Relaxed crystal structures

BiBr3 (Cmcm), relaxed in r2SCAN+D4:
{"group": "Cmcm", "cell": {"a": 4.053, "b": 13.006, "c": 9.136}, "sites": [["Bi", "4c", 0, 0.2382, 0.25], ["Br", "4c", 0, 0.5814, 0.25], ["Br", "8f", 0, 0.1451, 0.5654]]}

BiBr3 (P63/m), relaxed in r2SCAN+D4:
{"group": "P6_3/m", "cell": {"a": 8.987, "c": 3.917}, "sites": [["Bi", "2c", "1/3", "2/3", 0.25], ["Br", "6h", 0.4061, 0.2859, 0.25]]}

BiBr3 (Cmc21), relaxed in r2SCAN+D4:
{"group": "Cmc2_1", "cell": {"a": 4.116, "b": 13.026, "c": 9.694}, "sites": [["Bi", "4a", 0, 0.2293, 0], ["Br", "4a", 0, 0.1378, 0.3876], ["Br", "4a", 0, 0.1439, 0.7491], ["Br", "4a", 0, 0.4173, 0.566]]}

BiBr3 (R-3c), relaxed in r2SCAN+D4:
{"group": "R-3c", "cell": {"a": 6.95, "c": 19.394}, "sites": [["Bi", "6b", 0, 0, 0], ["Br", "18e", 0.3173, 0, 0.25]]}

BiBr3 (P42/m), relaxed in r2SCAN+D4:
{"group": "P4_2/m", "cell": {"a": 6.698, "c": 11.004}, "sites": [["Bi", "2a", 0, 0, 0], ["Bi", "2f", 0.5, 0.5, 0.25], ["Br", "4j", 0.2592, 0.3507, 0], ["Br", "8k", 0.7182, 0.1607, 0.1718]]}
